Relaxed surfaces of K2S6Pt3Pd (R-3m)

Miller indices refer to the conventional cell with roughly a = 7.1 Å, c = 18.8 Å. A slab's termination, or an adsorbate's site, needn't be the most stable one. Unless it was free, the lattice is the bulk crystal's, which may come from another functional.

A (0001) slab (4 K, 2 Pd, 6 Pt and 12 S atoms), relaxed in r2SCAN+rVV10:
24
Lattice="7.0317 0 0 -3.5158 6.0896 0 0 0 27.0805" pbc="T T F"
K 0 0 7.924
S 3.516 0.054 9.178
S 1.804 3.018 9.178
S 5.227 3.018 9.178
Pt 1.772 1.023 10.395
Pt 5.26 1.023 10.395
Pt 3.516 4.044 10.395
Pd 0 4.06 10.363
S 0 1.99 11.575
S -1.793 5.095 11.575
S 1.793 5.095 11.575
K 3.516 2.03 13.031
K 0 4.06 14.049
S 1.723 0.995 15.505
S 5.308 0.995 15.505
S 3.516 4.1 15.505
Pt 0 2.046 16.685
Pd 3.516 2.03 16.717
Pt -1.744 5.067 16.685
Pt 1.744 5.067 16.685
S -1.711 3.072 17.902
S 1.711 3.072 17.902
S 0 6.036 17.902
K 0 0 19.157
